Relaxed structures from a DFT study of Mn substituting for Si at the coincidence interface of C54 TiSi2(001) with Si-terminated 3C-SiC(111)

They can include metastable forms and reference structures, such as a clean host or a free molecule. Learned potentials proposed many of the starting structures, and made any amorphous part.

A periodic cell (MnSi63Ti32, net moment 3.1 μB), relaxed in r2SCAN:
96
Lattice="9.5577 0 0 4.7789 8.228 8.5215 4.7789 -8.228 8.5215" pbc="T T T"
Si 3.495 -0.413 1.77
Si 8.275 -0.411 1.765
Si 1.105 1.029 1.773
Si 5.881 1.028 1.762
Si 4.698 -2.468 3.9
Si 9.442 -2.497 3.908
Si 2.299 -1.026 3.899
Si 7.073 -1.019 3.885
Ti 4.688 0.316 3.897
Ti 9.467 0.307 3.902
Si 2.297 1.641 3.903
Si 7.078 1.65 3.897
Si 4.692 3.095 3.907
Si 9.468 3.091 3.898
Si 3.498 -4.515 6.025
Mn 8.274 -4.513 6.026
Si 5.953 -3.126 6.022
Si 10.596 -3.128 6.03
Ti 3.496 -1.76 6.024
Ti 8.275 -1.692 6.024
Si 5.883 -0.42 6.021
Si 10.669 -0.42 6.029
Si 3.496 1.03 6.025
Si 8.275 1.051 6.026
Ti 5.886 2.368 6.026
Ti 10.663 2.368 6.024
Si 3.497 3.704 6.025
Si 8.275 3.704 6.025
Si 5.887 5.145 6.027
Si 10.662 5.145 6.025
Si 9.444 -6.524 8.144
Si 7.109 -2.497 8.142
Si 11.854 -2.466 8.149
Si 4.696 1.64 8.146
Si 11.856 3.095 8.144
Ti 4.695 4.426 8.147
Ti 9.465 4.43 8.148
Si 11.857 5.765 8.146
Si 4.696 -6.576 8.17
Si 7.099 -5.142 8.176
Si 11.862 -5.131 8.167
Ti 4.692 -3.791 8.159
Ti 9.495 -3.787 8.236
Si 4.691 -1.026 8.152
Si 9.475 -1.019 8.166
Ti 7.083 0.308 8.15
Ti 11.863 0.317 8.155
Si 9.474 1.649 8.152
Si 7.081 3.092 8.153
Si 7.08 5.759 8.155
Si 4.691 7.203 8.152
Si 9.468 7.209 8.156
Ti 8.277 -5.869 10.312
Ti 13.056 -5.867 10.293
Si 5.894 -4.532 10.286
Si 10.679 -4.536 10.315
Si 8.266 -3.087 10.315
Si 13.054 -3.081 10.29
Ti 5.89 -1.753 10.28
Ti 10.665 -1.756 10.291
Si 8.276 -0.41 10.285
Si 13.057 -0.414 10.28
Si 5.885 1.029 10.278
Si 10.667 1.028 10.289
Ti 8.273 2.361 10.277
Ti 13.051 2.359 10.258
Si 5.879 3.694 10.286
Si 10.653 3.69 10.256
Si 8.273 5.148 10.282
Si 13.061 5.139 10.258
Ti 5.881 6.475 10.29
Ti 10.664 6.473 10.279
Ti 11.833 4.44 12.339
Ti 7.077 -3.802 12.427
Ti 11.864 -3.797 12.426
Si 9.473 -2.463 12.425
Si 14.25 -2.469 12.415
Si 7.077 -1.026 12.42
Si 11.86 -1.02 12.416
Ti 9.471 0.319 12.418
Ti 14.249 0.309 12.414
Si 7.077 1.652 12.402
Si 11.886 1.703 12.428
Si 9.465 3.099 12.405
Si 14.226 3.087 12.396
Ti 7.08 4.436 12.415
Ti 8.275 -1.746 14.545
Ti 13.054 -1.736 14.545
Si 10.671 -0.404 14.543
Si 15.439 -0.404 14.549
Si 8.274 1.031 14.547
Si 13.054 1.076 14.547
Ti 15.471 2.354 14.539
Ti 10.637 2.354 14.552
Ti 11.858 0.309 16.681
Ti 16.637 0.319 16.678

A periodic cell (C28MnSi69Ti21, net moment 1.1 μB), relaxed in r2SCAN with the first 23 atoms held:
119
Lattice="7.1153 4.1324 0 -7.1577 4.1324 0 -0.29 -1.2874 25.1803" pbc="T T T"
Si -1.06 2.913 21.237
Si 0.956 5.28 21.221
Si -0.024 -0.039 21.256
Si 2.013 2.316 21.264
Si -4.133 3.515 21.3
Si 4.022 4.667 21.301
Si -2.12 5.855 21.264
C 3.356 1.147 21.791
C 0.277 1.771 21.862
C -2.76 2.281 21.937
C -5.852 2.922 21.937
C 5.426 3.492 21.93
C 2.333 4.121 21.936
C -0.731 4.649 21.858
Ti -1.344 1.059 23.666
Si -1.376 4.418 23.725
Si 1.046 -0.406 23.824
Si 0.933 2.021 23.757
Si 5.71 2.688 23.832
Si -3.173 2.805 23.844
Si 2.775 3.618 23.831
Ti 0.907 5.341 23.764
Ti 3.352 1.139 23.972
Ti 0.063 4.486 0.624
Si -2.322 2.996 0.742
Ti -4.608 4.461 0.744
Ti 4.747 4.503 0.739
Si 0.123 1.749 0.779
Si 2.481 5.958 0.758
Si 0.008 7.223 0.802
Si 2.394 3.064 0.894
Si -2.269 5.912 0.895
Ti 0.104 0.35 2.922
Si -2.228 1.727 2.915
Si 2.492 1.713 2.926
Si -4.724 3.098 2.92
Si 0.044 3.097 2.867
Si 4.822 3.12 2.927
Ti -2.295 4.447 2.913
Ti 2.452 4.511 2.924
Si 0.113 5.858 2.872
Si -1.121 1.006 5.032
Ti -3.474 2.41 5.034
Ti 1.27 2.412 5.034
Si -5.836 3.793 5.049
Si -1.066 3.822 5.045
Si -3.512 5.152 5.048
Ti -1.114 6.529 5.031
Si 3.671 3.794 5.05
Si 1.227 5.144 5.057
Ti -1.087 2.4 7.139
Si 6.071 3.792 7.141
Si 1.281 1.002 7.161
Ti 3.665 2.407 7.192
Si -3.445 3.803 7.161
Si 1.298 3.812 7.178
Si -1.151 5.147 7.201
Si 3.611 5.148 7.15
Ti 1.272 6.535 7.191
Si -2.295 3.05 9.249
Ti 4.831 4.46 9.233
Si 0.156 1.715 9.252
Si 2.417 3.099 9.35
Ti -4.644 4.486 9.312
Si 2.533 5.847 9.338
Si -0.011 7.212 9.3
Ti 0.094 4.452 9.35
Si -2.271 5.948 9.391
Mn 0.214 0.307 11.172
Si -2.398 1.68 11.311
Si 2.876 1.886 11.383
Si 0.055 2.885 11.412
Ti -2.196 4.405 11.398
Si -4.625 3.147 11.47
Si 0.22 5.945 11.466
Ti 2.389 4.441 11.611
Ti 5.223 3.244 11.804
Si 0.033 0.003 13.598
Si 2.018 2.307 13.687
Si -1.014 2.959 13.714
Si 4.052 4.748 13.724
Si -4.146 3.498 13.771
Si 0.9 5.349 13.766
Si -2.124 5.751 13.76
C 5.391 3.48 14.239
C 0.319 1.751 14.345
C 2.321 4.132 14.253
C -2.729 2.353 14.363
C -5.841 2.94 14.409
C -0.723 4.683 14.439
C -3.825 5.264 14.418
Si 0.309 1.736 16.237
Si -2.752 2.333 16.249
Si 5.389 3.5 16.185
Si 2.323 4.109 16.207
Si -5.834 2.929 16.266
Si -0.737 4.686 16.291
Si -3.813 5.275 16.278
C -1.396 1.133 16.836
C 3.69 2.931 16.832
C 1.657 0.558 16.896
C -4.458 1.733 16.853
C 0.637 3.508 16.861
C -2.441 4.098 16.89
C -0.417 6.468 16.867
Si -1.399 1.134 18.739
Si 3.693 2.921 18.744
Si 0.63 3.498 18.745
Si -0.417 6.471 18.749
Si 1.666 0.557 18.774
Si -4.449 1.728 18.751
Si -2.445 4.095 18.768
C -0.034 -0.03 19.376
C 1.989 2.342 19.367
C -1.082 2.905 19.353
C -4.137 3.483 19.392
C 4.027 4.678 19.391
C 0.958 5.279 19.359
C -2.098 5.876 19.366

A periodic cell (C28MnSi69Ti21, net moment 2.9 μB), relaxed in r2SCAN with the first 23 atoms held:
119
Lattice="7.1153 4.1324 0 -7.1577 4.1324 0 -0.29 -1.2874 25.1803" pbc="T T T"
Si -1.06 2.913 21.237
Si 0.956 5.28 21.221
Si -0.024 -0.039 21.256
Si 2.013 2.316 21.264
Si -4.133 3.515 21.3
Si 4.022 4.667 21.301
Si -2.12 5.855 21.264
C 3.356 1.147 21.791
C 0.277 1.771 21.862
C -2.76 2.281 21.937
C -5.852 2.922 21.937
C 5.426 3.492 21.93
C 2.333 4.121 21.936
C -0.731 4.649 21.858
Ti -1.344 1.059 23.666
Si -1.376 4.418 23.725
Si 1.046 -0.406 23.824
Si 0.933 2.021 23.757
Si 5.71 2.688 23.832
Si -3.173 2.805 23.844
Si 2.775 3.618 23.831
Ti 0.907 5.341 23.764
Ti 3.352 1.139 23.972
Ti 0.034 4.47 0.626
Si -2.35 2.982 0.739
Ti 4.722 4.492 0.735
Si 0.096 1.734 0.786
Ti -4.635 4.451 0.751
Si 2.454 5.947 0.763
Si -0.019 7.214 0.8
Si 2.367 3.053 0.894
Si -2.296 5.902 0.896
Ti 0.033 0.332 2.93
Si -2.305 1.714 2.914
Si 2.412 1.708 2.936
Si -4.815 3.088 2.93
Si -0.022 3.084 2.87
Si 4.747 3.109 2.921
Ti -2.376 4.437 2.912
Ti 2.376 4.503 2.925
Si 0.04 5.848 2.877
Si -1.217 0.982 5.02
Ti -3.567 2.391 5.032
Si -1.161 3.794 5.023
Si 3.576 3.764 5.047
Ti -1.207 6.513 5.028
Ti 1.174 2.381 5.062
Si -5.908 3.807 5.106
Si -3.621 5.134 5.056
Si 1.138 5.134 5.061
Ti -1.21 2.382 7.106
Si -1.276 5.104 7.145
Si 3.475 5.133 7.12
Ti 3.541 2.378 7.205
Si -3.581 3.775 7.182
Si 1.148 3.776 7.182
Si 5.931 3.813 7.155
Ti 1.099 6.517 7.24
Si 1.066 1.02 7.329
Si -2.416 2.925 9.194
Ti 4.498 4.29 9.22
Ti -0.033 4.507 9.314
Si -2.328 5.819 9.319
Si 2.376 5.808 9.325
Si -0.203 7.317 9.346
Si 2.047 2.897 9.352
Ti -4.704 4.403 9.418
Mn -0.282 1.575 9.654
Si -2.369 1.548 11.348
Si 3.237 2.006 11.277
Si 0.766 0.303 11.424
Ti -2.138 4.251 11.354
Si -4.381 2.927 11.506
Si 0.2 3.091 11.482
Si 0.245 5.699 11.528
Ti 2.446 4.39 11.612
Ti 5.487 3.233 11.651
Si 2.066 2.317 13.624
Si 0.107 -0.015 13.722
Si -0.983 2.959 13.711
Si 4.146 4.742 13.681
Si -2.054 5.76 13.703
Si -4.074 3.489 13.767
Si 0.97 5.328 13.788
C 5.472 3.477 14.233
C 2.4 4.122 14.241
C 0.368 1.753 14.34
C -2.678 2.341 14.378
C -5.768 2.924 14.425
C -0.672 4.681 14.438
C -3.767 5.274 14.37
Si 0.349 1.738 16.237
Si 5.437 3.494 16.191
Si 2.374 4.101 16.196
Si -3.77 5.277 16.247
Si -2.713 2.325 16.252
Si -5.786 2.92 16.283
Si -0.701 4.686 16.286
C -1.356 1.129 16.839
C 3.732 2.926 16.824
C 1.699 0.559 16.885
C -4.418 1.723 16.859
C 0.678 3.508 16.852
C -2.408 4.097 16.88
C -0.376 6.464 16.872
Si -1.376 1.132 18.741
Si 3.716 2.918 18.741
Si 0.653 3.497 18.741
Si 1.692 0.557 18.769
Si -4.426 1.723 18.754
Si -2.425 4.095 18.762
Si -0.395 6.468 18.752
C -1.064 2.905 19.348
C -0.012 -0.031 19.374
C 2.009 2.342 19.363
C -4.117 3.481 19.389
C 4.047 4.675 19.391
C 0.977 5.276 19.359
C -2.079 5.874 19.364

A periodic cell (C28MnSi69Ti21, net moment 3.6 μB), relaxed in r2SCAN with the first 23 atoms held:
119
Lattice="7.1153 4.1324 0 -7.1577 4.1324 0 -0.29 -1.2874 25.1803" pbc="T T T"
Si -1.06 2.913 21.237
Si 0.956 5.28 21.221
Si -0.024 -0.039 21.256
Si 2.013 2.316 21.264
Si -4.133 3.515 21.3
Si 4.022 4.667 21.301
Si -2.12 5.855 21.264
C 3.356 1.147 21.791
C 0.277 1.771 21.862
C -2.76 2.281 21.937
C -5.852 2.922 21.937
C 5.426 3.492 21.93
C 2.333 4.121 21.936
C -0.731 4.649 21.858
Ti -1.344 1.059 23.666
Si -1.376 4.418 23.725
Si 1.046 -0.406 23.824
Si 0.933 2.021 23.757
Si 5.71 2.688 23.832
Si -3.173 2.805 23.844
Si 2.775 3.618 23.831
Ti 0.907 5.341 23.764
Ti 3.352 1.139 23.972
Ti 0.063 4.49 0.617
Si -2.32 3 0.737
Ti -4.607 4.464 0.739
Ti 4.746 4.506 0.733
Si 0.121 1.751 0.769
Si 2.48 5.961 0.752
Si 0.008 7.228 0.792
Si 2.393 3.067 0.889
Si -2.27 5.916 0.887
Ti 0.1 0.354 2.904
Si -2.236 1.732 2.904
Si 2.488 1.717 2.917
Si -4.73 3.103 2.912
Si 0.041 3.103 2.851
Si 4.819 3.128 2.915
Ti -2.303 4.455 2.901
Ti 2.446 4.518 2.914
Si 0.107 5.864 2.86
Si -1.125 1.013 5.005
Ti -3.476 2.426 5.025
Ti 1.267 2.413 5.015
Si -5.831 3.796 5.034
Si -1.064 3.833 5.008
Si 3.665 3.798 5.034
Si -3.522 5.159 5.045
Si 1.223 5.165 5.041
Ti -1.12 6.541 5.012
Ti -1.093 2.412 7.092
Si 1.288 3.804 7.135
Si 6.078 3.829 7.125
Si 3.609 5.161 7.128
Si 1.268 0.993 7.152
Ti 3.666 2.427 7.186
Si -3.456 3.814 7.178
Si -1.176 5.147 7.153
Ti 1.238 6.542 7.205
Si 0.154 1.776 9.182
Ti 4.793 4.454 9.216
Si -2.221 3.028 9.256
Si 2.355 3.1 9.332
Ti 0.092 4.477 9.266
Si 2.517 5.833 9.295
Si -2.258 5.908 9.347
Ti -4.647 4.473 9.361
Si -0.103 7.205 9.35
Si 0.623 0.272 11.207
Si 3.125 2.033 11.333
Si -2.341 1.679 11.355
Ti -2.22 4.39 11.382
Mn 0.034 2.729 11.472
Si -4.394 2.986 11.483
Si 0.16 5.509 11.543
Ti 2.49 4.476 11.568
Ti 5.449 3.243 11.766
Si 0.033 -0.056 13.723
Si 2.021 2.329 13.658
Si -1.088 2.974 13.724
Si 4.077 4.734 13.719
Si -2.107 5.752 13.743
Si -4.135 3.487 13.772
Si 0.923 5.312 13.793
C 0.307 1.738 14.3
C 5.408 3.472 14.262
C 2.343 4.117 14.28
C -2.749 2.336 14.404
C -5.821 2.914 14.427
C -3.824 5.27 14.389
C -0.722 4.681 14.47
Si 0.307 1.733 16.225
Si 5.399 3.492 16.207
Si 2.336 4.101 16.221
Si -2.759 2.325 16.269
Si -5.825 2.917 16.287
Si -0.737 4.683 16.307
Si -3.808 5.276 16.264
C -1.392 1.129 16.841
C 3.698 2.924 16.841
C 1.66 0.557 16.885
C -4.457 1.723 16.874
C 0.642 3.499 16.858
C -2.445 4.096 16.893
C -0.409 6.464 16.883
Si -1.396 1.132 18.744
Si 0.632 3.491 18.746
Si 1.668 0.557 18.771
Si -4.449 1.724 18.762
Si 3.696 2.917 18.75
Si -2.447 4.094 18.77
Si -0.414 6.468 18.759
C -0.03 -0.031 19.377
C 1.991 2.339 19.367
C -1.082 2.904 19.352
C -4.137 3.481 19.392
C 4.03 4.674 19.394
C 0.959 5.273 19.362
C -2.096 5.873 19.37

A periodic cell (C28MnSi69Ti21, net moment 2.9 μB), relaxed in r2SCAN with the first 23 atoms held:
119
Lattice="7.1153 4.1324 0 -7.1577 4.1324 0 -0.29 -1.2874 25.1803" pbc="T T T"
Si -1.06 2.913 21.237
Si 0.956 5.28 21.221
Si -0.024 -0.039 21.256
Si 2.013 2.316 21.264
Si -4.133 3.515 21.3
Si 4.022 4.667 21.301
Si -2.12 5.855 21.264
C 3.356 1.147 21.791
C 0.277 1.771 21.862
C -2.76 2.281 21.937
C -5.852 2.922 21.937
C 5.426 3.492 21.93
C 2.333 4.121 21.936
C -0.731 4.649 21.858
Ti -1.344 1.059 23.666
Si -1.376 4.418 23.725
Si 1.046 -0.406 23.824
Si 0.933 2.021 23.757
Si 5.71 2.688 23.832
Si -3.173 2.805 23.844
Si 2.775 3.618 23.831
Ti 0.907 5.341 23.764
Ti 3.352 1.139 23.972
Ti 0.051 4.476 0.62
Si -2.332 2.987 0.74
Ti -4.618 4.454 0.741
Ti 4.736 4.496 0.735
Si 0.111 1.74 0.776
Si 2.469 5.951 0.756
Si -0.001 7.217 0.797
Si 2.384 3.053 0.888
Si -2.279 5.904 0.892
Ti 0.072 0.343 2.916
Si -2.252 1.717 2.92
Si 2.462 1.706 2.922
Si -4.749 3.087 2.911
Si 0.014 3.086 2.862
Si 4.791 3.112 2.92
Ti -2.325 4.44 2.91
Ti 2.427 4.5 2.911
Si 0.084 5.847 2.862
Si -1.161 0.967 5.049
Ti -3.512 2.402 5.034
Ti 1.235 2.39 5.031
Si -5.873 3.778 5.029
Si -1.103 3.811 5.037
Si 3.64 3.783 5.046
Si 1.194 5.124 5.027
Ti -1.149 6.516 5.017
Si -3.548 5.144 5.054
Ti -1.125 2.395 7.124
Si 1.259 3.799 7.15
Si 3.567 5.147 7.142
Ti 1.217 6.508 7.145
Si 1.257 0.94 7.169
Ti 3.624 2.403 7.203
Si 6.064 3.743 7.186
Si -3.5 3.795 7.181
Si -1.172 5.166 7.189
Si 0.125 1.647 9.17
Si -2.367 2.987 9.233
Ti 4.71 4.443 9.236
Si 2.317 3.059 9.346
Ti 0.018 4.354 9.313
Ti -4.627 4.5 9.409
Si 2.317 5.848 9.354
Si -2.2 5.959 9.392
Mn -0.023 7.272 9.461
Si 0.504 0.498 11.322
Si -2.481 1.613 11.371
Si 3.148 2.012 11.368
Si 0.087 2.977 11.439
Ti -2.211 4.318 11.376
Si -4.445 3.004 11.511
Si 0.117 5.696 11.476
Ti 2.365 4.401 11.654
Ti 5.397 3.304 11.816
Si 0.049 -0.017 13.725
Si 2.042 2.336 13.661
Si -1.016 2.962 13.714
Si 4.087 4.76 13.71
Si -2.101 5.759 13.741
Si -4.127 3.501 13.781
Si 0.92 5.341 13.768
C 0.335 1.754 14.337
C 5.415 3.484 14.253
C 2.351 4.141 14.261
C -2.717 2.358 14.383
C -5.815 2.932 14.429
C -0.706 4.686 14.442
C -3.808 5.277 14.4
Si 0.324 1.741 16.238
Si 5.404 3.501 16.2
Si 2.342 4.112 16.206
Si -2.74 2.335 16.26
Si -5.817 2.925 16.287
Si -0.725 4.689 16.292
Si -3.797 5.281 16.268
C -1.381 1.136 16.84
C 3.703 2.933 16.834
C 1.672 0.562 16.893
C -4.444 1.732 16.864
C 0.652 3.511 16.858
C -2.43 4.102 16.89
C -0.404 6.468 16.875
Si -1.391 1.136 18.743
Si 3.7 2.922 18.746
Si 0.638 3.499 18.745
Si 1.675 0.56 18.774
Si -4.441 1.728 18.758
Si -2.438 4.098 18.769
Si -0.41 6.471 18.755
C -0.026 -0.029 19.376
C 1.996 2.344 19.367
C -1.076 2.907 19.352
C -4.13 3.484 19.392
C 4.035 4.678 19.393
C 0.965 5.278 19.36
C -2.092 5.877 19.367

A periodic cell (C28MnSi69Ti21, net moment 2.4 μB), relaxed in r2SCAN with the first 23 atoms held:
119
Lattice="7.1153 4.1324 0 -7.1577 4.1324 0 -0.29 -1.2874 25.1803" pbc="T T T"
Si -1.06 2.913 21.237
Si 0.956 5.28 21.221
Si -0.024 -0.039 21.256
Si 2.013 2.316 21.264
Si -4.133 3.515 21.3
Si 4.022 4.667 21.301
Si -2.12 5.855 21.264
C 3.356 1.147 21.791
C 0.277 1.771 21.862
C -2.76 2.281 21.937
C -5.852 2.922 21.937
C 5.426 3.492 21.93
C 2.333 4.121 21.936
C -0.731 4.649 21.858
Ti -1.344 1.059 23.666
Si -1.376 4.418 23.725
Si 1.046 -0.406 23.824
Si 0.933 2.021 23.757
Si 5.71 2.688 23.832
Si -3.173 2.805 23.844
Si 2.775 3.618 23.831
Ti 0.907 5.341 23.764
Ti 3.352 1.139 23.972
Ti 0.059 4.505 0.623
Si -2.326 3.012 0.743
Ti -4.612 4.479 0.748
Ti 4.743 4.523 0.738
Si 0.117 1.766 0.778
Si 2.476 5.973 0.758
Si 0.002 7.247 0.8
Si 2.387 3.083 0.892
Si -2.274 5.935 0.894
Ti 0.067 0.377 2.924
Si 2.458 1.742 2.926
Si -2.268 1.757 2.922
Si -4.757 3.119 2.923
Si 0.004 3.126 2.86
Si 4.784 3.148 2.925
Ti -2.335 4.478 2.909
Ti 2.41 4.539 2.924
Si 0.075 5.889 2.873
Si -1.155 1.058 5.03
Ti 1.235 2.458 5.023
Si 3.629 3.847 5.047
Si -1.098 3.879 5.023
Ti -1.152 6.588 5.033
Ti -3.51 2.471 5.055
Si -5.857 3.837 5.053
Si -3.553 5.197 5.055
Si 1.185 5.202 5.058
Si 1.203 1.041 7.149
Ti -1.171 2.477 7.117
Ti 3.607 2.475 7.191
Si 1.252 3.845 7.151
Si -3.529 3.873 7.214
Si 6.015 3.871 7.158
Si -1.239 5.202 7.172
Si 3.568 5.199 7.157
Ti 1.18 6.589 7.237
Si 0.102 1.907 9.148
Si -2.366 3.088 9.311
Ti 0.055 4.536 9.285
Ti 4.802 4.537 9.275
Si 2.458 5.861 9.333
Si 2.367 3.137 9.36
Ti -4.791 4.532 9.411
Si -2.359 5.97 9.35
Si -0.126 7.231 9.39
Si 0.301 0.569 11.157
Si 2.962 1.984 11.398
Si -4.207 2.909 11.433
Si 0.053 3.153 11.389
Ti -2.226 4.509 11.387
Mn -2.024 1.76 11.508
Si 0.188 5.716 11.518
Ti 2.396 4.449 11.619
Ti 5.376 3.161 11.727
Si 0.035 -0.077 13.684
Si 2.056 2.278 13.672
Si -1.028 2.914 13.73
Si 4.108 4.71 13.668
Si -4.103 3.462 13.756
Si 0.947 5.292 13.775
Si -2.096 5.737 13.758
C 0.34 1.706 14.312
C 5.422 3.444 14.268
C 2.368 4.09 14.252
C -2.72 2.311 14.392
C -5.802 2.899 14.395
C -0.696 4.643 14.428
C -3.794 5.231 14.415
Si 0.331 1.706 16.225
Si 5.411 3.471 16.202
Si 2.354 4.081 16.201
Si -2.735 2.302 16.263
Si -5.807 2.9 16.267
Si -0.717 4.656 16.285
Si -3.788 5.247 16.274
C -1.372 1.107 16.84
C 3.711 2.904 16.837
C 0.66 3.48 16.847
C 1.677 0.532 16.889
C -4.44 1.704 16.858
C -2.42 4.072 16.891
C -0.392 6.439 16.865
Si -1.385 1.119 18.742
Si 3.704 2.906 18.746
Si 0.643 3.481 18.74
Si -0.403 6.453 18.749
Si 1.678 0.542 18.771
Si -4.438 1.712 18.754
Si -2.432 4.08 18.769
C -0.022 -0.045 19.375
C 1.999 2.328 19.365
C -1.071 2.892 19.351
C -4.126 3.47 19.39
C 4.038 4.665 19.391
C 0.968 5.262 19.358
C -2.087 5.863 19.366

A periodic cell (C28MnSi69Ti21, net moment 3.4 μB), relaxed in r2SCAN with the first 23 atoms held:
119
Lattice="7.1153 4.1324 0 -7.1577 4.1324 0 -0.29 -1.2874 25.1803" pbc="T T T"
Si -1.06 2.913 21.237
Si 0.956 5.28 21.221
Si -0.024 -0.039 21.256
Si 2.013 2.316 21.264
Si -4.133 3.515 21.3
Si 4.022 4.667 21.301
Si -2.12 5.855 21.264
C 3.356 1.147 21.791
C 0.277 1.771 21.862
C -2.76 2.281 21.937
C -5.852 2.922 21.937
C 5.426 3.492 21.93
C 2.333 4.121 21.936
C -0.731 4.649 21.858
Ti -1.344 1.059 23.666
Si -1.376 4.418 23.725
Si 1.046 -0.406 23.824
Si 0.933 2.021 23.757
Si 5.71 2.688 23.832
Si -3.173 2.805 23.844
Si 2.775 3.618 23.831
Ti 0.907 5.341 23.764
Ti 3.352 1.139 23.972
Ti 0.038 4.473 0.619
Si -2.346 2.983 0.739
Ti -4.628 4.45 0.745
Ti 4.726 4.493 0.738
Si 0.102 1.737 0.777
Si 2.456 5.943 0.76
Si -0.014 7.216 0.798
Si 2.371 3.055 0.889
Si -2.289 5.906 0.896
Ti 0.044 0.338 2.921
Si -2.289 1.717 2.921
Si 2.434 1.701 2.921
Si -4.777 3.082 2.918
Si -0.02 3.086 2.856
Si 4.759 3.113 2.928
Ti -2.356 4.439 2.909
Ti 2.39 4.499 2.923
Si 0.052 5.848 2.87
Si -1.195 0.986 5.031
Ti -3.544 2.393 5.048
Ti 1.198 2.397 5.013
Si -5.898 3.758 5.042
Si -1.131 3.811 5.032
Si -3.588 5.137 5.044
Ti -1.19 6.513 5.032
Si 3.595 3.784 5.056
Si 1.143 5.134 5.058
Si 1.169 0.97 7.113
Ti -1.214 2.393 7.124
Ti 3.561 2.395 7.198
Si -3.58 3.788 7.172
Si 1.224 3.789 7.15
Si 5.98 3.777 7.158
Si -1.279 5.132 7.19
Si 3.509 5.129 7.185
Ti 1.156 6.513 7.238
Si 0.12 1.842 9.109
Si -2.439 3.042 9.251
Ti -0.022 4.411 9.291
Ti 4.779 4.439 9.266
Ti -4.827 4.477 9.306
Si 2.32 3.057 9.376
Si 2.398 5.81 9.427
Si -2.405 5.894 9.398
Si -0.124 7.109 9.435
Si 0.21 0.6 11.115
Si -2.852 1.702 11.296
Si 2.928 1.843 11.421
Si -0.037 3.053 11.425
Ti -2.355 4.31 11.432
Si 0.035 5.601 11.507
Mn -4.961 3.113 11.576
Ti 5.274 3.221 11.738
Ti 2.276 4.279 11.687
Si 0.029 -0.026 13.672
Si 2.061 2.291 13.709
Si -1.011 2.972 13.717
Si -3.993 3.555 13.749
Si 4.081 4.748 13.698
Si -2.098 5.743 13.743
Si 0.943 5.324 13.768
C 5.421 3.479 14.238
C 0.339 1.736 14.314
C -5.772 2.947 14.334
C 2.356 4.117 14.261
C -2.684 2.335 14.399
C -0.688 4.689 14.451
C -3.775 5.294 14.47
Si 0.332 1.728 16.229
Si -5.788 2.934 16.24
Si 5.415 3.498 16.195
Si 2.352 4.103 16.209
Si -2.719 2.326 16.264
Si -0.709 4.687 16.293
Si -3.775 5.284 16.303
C -1.366 1.128 16.846
C -4.434 1.732 16.846
C 1.684 0.557 16.888
C 3.719 2.939 16.85
C 0.663 3.5 16.853
C -2.411 4.096 16.901
C -0.378 6.473 16.852
Si -1.381 1.132 18.745
Si -4.436 1.729 18.749
Si 0.646 3.493 18.743
Si -0.395 6.472 18.744
Si 1.681 0.554 18.772
Si 3.71 2.926 18.752
Si -2.426 4.094 18.773
C -0.018 -0.032 19.377
C 2.003 2.34 19.365
C -1.067 2.903 19.354
C -4.123 3.482 19.39
C 4.04 4.681 19.393
C 0.972 5.276 19.355
C -2.08 5.878 19.364
